Relaxed crystal structures

CaTiV2O7 (Pnma), relaxed in r2SCAN+U:
{"group": "Pnma", "cell": {"a": 10.36, "b": 10.439, "c": 5.31}, "sites": [["Ca", "4c", 0.0812, 0.25, 0.1902], ["Ti", "4c", 0.2915, 0.25, 0.7038], ["V", "8d", 0.1842, 0.5189, 0.7141], ["O", "4c", 0.4535, 0.25, 0.6834], ["O", "8d", 0.0355, 0.5641, 0.733], ["O", "8d", 0.2238, 0.1189, 0.4695], ["O", "8d", 0.231, 0.119, 0.95]]}

GeV2O4(OH)2 (Pnma), relaxed in r2SCAN+U:
{"group": "Pnma", "cell": {"a": 9.549, "b": 9.024, "c": 4.913}, "sites": [["V", "8d", 0.1295, 0.0815, 0.9118], ["Ge", "4c", 0.9398, 0.25, 0.4018], ["O", "4c", 0.0324, 0.25, 0.7123], ["O", "4c", 0.7542, 0.25, 0.4186], ["O", "8d", 0.9931, 0.0924, 0.2148], ["O", "8d", 0.2476, 0.0624, 0.5765], ["H", "8d", 0.2318, 0.1405, 0.4451]]}

GeV2O4(OH)2 (Pnma), relaxed in r2SCAN+U:
{"group": "Pnma", "cell": {"a": 9.385, "b": 9.105, "c": 5.009}, "sites": [["V", "8d", 0.1332, 0.0832, 0.9142], ["Ge", "4c", 0.9439, 0.25, 0.3994], ["O", "4c", 0.0209, 0.25, 0.7232], ["O", "4c", 0.7575, 0.25, 0.444], ["O", "8d", 0.991, 0.0939, 0.2112], ["O", "8d", 0.2615, 0.0678, 0.6114], ["H", "8d", 0.3275, 0.1492, 0.6123]]}

MnV3O7 (Pnma), relaxed in r2SCAN+U:
{"group": "Pnma", "cell": {"a": 10.124, "b": 10.154, "c": 5.251}, "sites": [["Mn", "4c", 0.0811, 0.25, 0.174], ["V", "4c", 0.2875, 0.25, 0.701], ["V", "8d", 0.1821, 0.5252, 0.7104], ["O", "4c", 0.4476, 0.25, 0.6796], ["O", "8d", 0.0336, 0.5867, 0.7276], ["O", "8d", 0.217, 0.1188, 0.4684], ["O", "8d", 0.2182, 0.1201, 0.948]]}

TiV2O4(OH)2 (Pnma), relaxed in r2SCAN+U:
{"group": "Pnma", "cell": {"a": 9.781, "b": 9.06, "c": 4.704}, "sites": [["Ti", "4c", 0.1465, 0.75, 1.0113], ["V", "8d", 0.1423, 0.0887, 1.0368], ["O", "4c", 0.7652, 0.75, 0.1866], ["O", "8d", 0.7855, 0.0835, 0.1803], ["O", "4c", 0.9653, 0.75, 0.7917], ["O", "8d", 0.9715, 0.0861, 0.7731], ["H", "8d", 0.98, 0.1111, 0.5731]]}

GeV2O4(OH)2 (Pnma), relaxed in r2SCAN:
{"group": "Pnma", "cell": {"a": 9.621, "b": 8.924, "c": 4.652}, "sites": [["Ge", "4c", 0.14, 0.75, 1.0183], ["V", "8d", 0.1463, 0.0916, 1.0427], ["O", "4c", 0.7664, 0.75, 0.1839], ["O", "8d", 0.7788, 0.0875, 0.1617], ["O", "4c", 0.9802, 0.75, 0.7809], ["O", "8d", 0.9674, 0.0908, 0.7757], ["H", "8d", 0.9797, 0.1181, 0.5738]]}

MgV2O4(OH)2 (Pnma), relaxed in r2SCAN:
{"group": "Pnma", "cell": {"a": 9.6, "b": 8.894, "c": 4.803}, "sites": [["Mg", "4c", 0.1398, 0.75, 0.0313], ["V", "8d", 0.1486, 0.0973, 0.0732], ["O", "4c", 0.778, 0.75, 0.1488], ["O", "8d", 0.7675, 0.068, 0.1655], ["O", "4c", 0.9649, 0.75, 0.7707], ["O", "8d", 0.9775, 0.0791, 0.7924], ["H", "8d", 0.9974, 0.1015, 0.5992]]}

HfV2O4(OH)2 (Pnma), relaxed in r2SCAN+U:
{"group": "Pnma", "cell": {"a": 9.979, "b": 9.369, "c": 4.797}, "sites": [["Hf", "4c", 0.1453, 0.75, 0.0035], ["V", "8d", 0.1445, 0.0881, 0.0359], ["O", "4c", 0.7647, 0.75, 0.1672], ["O", "8d", 0.785, 0.0746, 0.1883], ["O", "4c", 0.9565, 0.75, 0.7971], ["O", "8d", 0.9733, 0.0824, 0.7785], ["H", "8d", 0.9821, 0.1024, 0.5812]]}

TiV2O4(OH)2 (P21/c), relaxed in r2SCAN+U:
{"group": "P2_1/c", "cell": {"a": 8.91, "b": 5.107, "c": 9.604, "beta": 91.46}, "sites": [["Ti", "4e", 0.2479, 0.0907, 0.4398], ["V", "4e", 0.0789, 0.6009, 0.6291], ["V", "4e", 0.4193, 0.5784, 0.6316], ["O", "4e", 0.0634, 0.5619, 0.244], ["O", "4e", 0.084, 0.2247, 0.0004], ["O", "4e", 0.2463, 0.0512, 0.2504], ["O", "4e", 0.2493, 0.7286, 0.0296], ["O", "4e", 0.4077, 0.2066, 0.9884], ["O", "4e", 0.4293, 0.6121, 0.2567], ["H", "4e", 0.0938, 0.077, 0.6818], ["H", "4e", 0.3293, 0.5795, 0.2898]]}

ZnV2O4(OH)2 (Pnma), relaxed in r2SCAN+U:
{"group": "Pnma", "cell": {"a": 9.624, "b": 8.988, "c": 4.781}, "sites": [["Zn", "4c", 0.1429, 0.75, 0.0291], ["V", "8d", 0.1482, 0.0959, 0.0686], ["O", "4c", 0.7795, 0.75, 0.1512], ["O", "8d", 0.7689, 0.0683, 0.171], ["O", "4c", 0.9622, 0.75, 0.7725], ["O", "8d", 0.9774, 0.0772, 0.7901], ["H", "8d", 0.9936, 0.103, 0.596]]}

CdV2O4(OH)2 (Pnma), relaxed in r2SCAN:
{"group": "Pnma", "cell": {"a": 9.832, "b": 9.279, "c": 4.954}, "sites": [["Cd", "4c", 0.1496, 0.75, 0.025], ["V", "8d", 0.1469, 0.0947, 0.078], ["O", "4c", 0.778, 0.75, 0.1101], ["O", "8d", 0.7584, 0.0521, 0.1683], ["O", "4c", 0.953, 0.75, 0.765], ["O", "8d", 0.9884, 0.0702, 0.7975], ["H", "8d", 1.0051, 0.0975, 0.6119]]}

CdV2O4(OH)2 (Pnma), relaxed in r2SCAN+U:
{"group": "Pnma", "cell": {"a": 9.839, "b": 9.309, "c": 4.954}, "sites": [["Cd", "4c", 0.1498, 0.75, 0.0233], ["V", "8d", 0.1466, 0.095, 0.0766], ["O", "4c", 0.7787, 0.75, 0.1126], ["O", "8d", 0.7588, 0.0529, 0.1706], ["O", "4c", 0.953, 0.75, 0.765], ["O", "8d", 0.9876, 0.0704, 0.7978], ["H", "8d", 0.0041, 0.0975, 0.612]]}

ZnV2O4(OH)2 (Pnma), relaxed in r2SCAN:
{"group": "Pnma", "cell": {"a": 9.624, "b": 8.918, "c": 4.799}, "sites": [["Zn", "4c", 0.1429, 0.75, 0.0316], ["V", "8d", 0.1483, 0.0971, 0.0724], ["O", "4c", 0.7789, 0.75, 0.1497], ["O", "8d", 0.7676, 0.0673, 0.1674], ["O", "4c", 0.964, 0.75, 0.7701], ["O", "8d", 0.9782, 0.0773, 0.7913], ["H", "8d", 0.995, 0.1032, 0.598]]}
